Relaxed structures: Fm-3m ZrN(100) on Fm-3m Co(100)

5 cells of ZrN(100) on 9 of Co(100), with [031] along [011]; the film is strained by +2.6% and +2.6% in the plane and −0.7% along its normal. The learned potential PET-MAD placed the film on the substrate, for up to three pairs of terminations. DFT then relaxed up to 6 Å on each side of the interface, with the rest of the substrate held and the rest of the film rigid, and the same atoms of each slab alone.

The interface (63 Co, 30 N and 30 Zr atoms), relaxed in r2SCAN+rVV10:
123
Lattice="7.4294 0 0 0 7.4294 0 0 0 38.4" pbc="T T F"
Co 0 0 7.089
Co 2.477 0 7.089
Co 4.953 0 7.089
Co 0 2.477 7.089
Co 2.477 2.477 7.089
Co 4.953 2.477 7.089
Co 0 4.953 7.089
Co 2.477 4.953 7.089
Co 4.953 4.953 7.089
Co 1.238 1.238 8.84
Co 3.715 1.238 8.84
Co 6.191 1.238 8.84
Co 1.238 3.715 8.84
Co 3.715 3.715 8.84
Co 6.191 3.715 8.84
Co 1.238 6.191 8.84
Co 3.715 6.191 8.84
Co 6.191 6.191 8.84
Co 0 0 10.591
Co 2.477 0 10.591
Co 4.953 0 10.591
Co 0 2.477 10.591
Co 2.477 2.477 10.591
Co 4.953 2.477 10.591
Co 0 4.953 10.591
Co 2.477 4.953 10.591
Co 4.953 4.953 10.591
Co 1.238 1.238 12.343
Co 3.715 1.238 12.343
Co 6.191 1.238 12.343
Co 1.238 3.715 12.343
Co 3.715 3.715 12.343
Co 6.191 3.715 12.343
Co 1.238 6.191 12.343
Co 3.715 6.191 12.343
Co 6.191 6.191 12.343
Co 4.956 0.011 14.091
Co 7.429 -0.001 14.105
Co 0.012 2.472 14.091
Co 2.479 2.462 14.099
Co 4.967 2.48 14.099
Co 2.461 4.949 14.099
Co 4.949 4.967 14.099
Co 7.417 4.956 14.09
Co 2.472 7.417 14.091
Co 3.714 3.715 15.74
Co 1.306 1.212 15.833
Co 6.215 1.307 15.832
Co 1.212 6.121 15.832
Co 6.12 6.215 15.832
Co 3.75 1.166 15.858
Co 1.166 3.677 15.859
Co 6.262 3.75 15.857
Co 3.676 6.263 15.859
Co 7.426 7.428 17.323
Co 2.62 2.418 17.442
Co 5.008 2.62 17.44
Co 2.418 4.808 17.443
Co 4.807 5.009 17.441
Co 5.04 0.218 17.816
Co 0.217 2.381 17.818
Co 7.208 5.042 17.814
Co 2.379 7.209 17.815
Zr 3.051 1.506 19.831
Zr 5.909 3.057 19.829
Zr 1.5 4.364 19.831
Zr 4.357 5.915 19.83
Zr 7.418 7.424 19.786
N 5.173 0.671 19.933
N 0.665 2.242 19.934
N 6.744 5.179 19.933
N 2.236 6.75 19.933
N 3.704 3.71 20.101
N 2.958 1.478 22.125
N 5.936 2.965 22.125
N 1.472 4.455 22.126
N 4.449 5.942 22.125
N 7.419 7.425 22.103
Zr 5.199 0.73 22.151
Zr 0.724 2.215 22.151
Zr 3.704 3.71 22.193
Zr 6.683 5.205 22.152
Zr 2.209 6.689 22.151
N 5.189 0.738 24.443
Zr 2.961 1.481 24.443
N 0.732 2.224 24.443
Zr 5.932 2.967 24.443
N 3.704 3.71 24.443
Zr 1.475 4.453 24.443
N 6.675 5.196 24.443
Zr 4.447 5.939 24.443
N 2.218 6.682 24.443
Zr 7.418 7.425 24.443
Zr 5.189 0.738 26.717
N 2.961 1.481 26.717
Zr 0.732 2.224 26.717
N 5.932 2.967 26.717
Zr 3.704 3.71 26.717
N 1.475 4.453 26.717
Zr 6.675 5.196 26.717
N 4.447 5.939 26.717
Zr 2.218 6.682 26.717
N 7.418 7.425 26.717
N 5.19 0.737 29.013
Zr 2.961 1.48 28.977
N 0.732 2.223 29.013
Zr 5.933 2.966 28.977
N 3.704 3.709 29.013
Zr 1.475 4.452 28.977
N 6.676 5.195 29.013
Zr 4.447 5.938 28.977
N 2.218 6.681 29.013
Zr 7.418 7.424 28.977
Zr 5.19 0.739 31.143
Zr 0.732 2.224 31.143
Zr 3.704 3.71 31.143
Zr 6.676 5.196 31.143
Zr 2.218 6.682 31.143
N 2.963 1.482 31.319
N 5.935 2.968 31.319
N 1.477 4.454 31.319
N 4.449 5.939 31.319
N 7.421 7.425 31.319

The strained slab of Fm-3m ZrN(100) alone (30 N and 30 Zr atoms), relaxed in r2SCAN+rVV10:
60
Lattice="7.4294 0 0 0 7.4294 0 0 0 25.6" pbc="T T F"
N 5.188 0.738 7.101
N 0.731 2.224 7.101
N 3.702 3.709 7.101
N 6.674 5.195 7.101
N 2.216 6.681 7.101
Zr 2.959 1.48 7.238
Zr 5.931 2.966 7.238
Zr 1.473 4.452 7.238
Zr 4.445 5.939 7.238
Zr 7.417 7.424 7.238
Zr 5.188 0.738 9.428
N 2.959 1.48 9.356
Zr 0.73 2.224 9.428
N 5.931 2.966 9.356
Zr 3.702 3.709 9.428
N 1.473 4.452 9.356
Zr 6.674 5.195 9.428
N 4.445 5.938 9.356
Zr 2.216 6.681 9.428
N 7.417 7.424 9.356
N 5.188 0.738 11.663
Zr 2.959 1.481 11.663
N 0.73 2.224 11.663
Zr 5.931 2.966 11.663
N 3.702 3.709 11.663
Zr 1.473 4.452 11.663
N 6.674 5.195 11.663
Zr 4.445 5.938 11.663
N 2.216 6.681 11.663
Zr 7.417 7.424 11.663
Zr 5.188 0.738 13.938
N 2.959 1.481 13.938
Zr 0.73 2.224 13.938
N 5.931 2.966 13.938
Zr 3.702 3.709 13.938
N 1.473 4.452 13.938
Zr 6.674 5.195 13.938
N 4.445 5.938 13.938
Zr 2.216 6.681 13.938
N 7.417 7.424 13.938
N 5.189 0.737 16.233
Zr 2.959 1.48 16.197
N 0.731 2.223 16.233
Zr 5.931 2.966 16.197
N 3.703 3.709 16.233
Zr 1.474 4.452 16.197
N 6.674 5.195 16.233
Zr 4.445 5.938 16.197
N 2.217 6.681 16.233
Zr 7.417 7.424 16.197
Zr 5.189 0.738 18.363
Zr 0.731 2.224 18.363
Zr 3.703 3.71 18.363
Zr 6.675 5.196 18.363
Zr 2.217 6.682 18.363
N 2.961 1.481 18.539
N 5.933 2.967 18.539
N 1.476 4.453 18.539
N 4.447 5.939 18.539
N 7.419 7.425 18.539
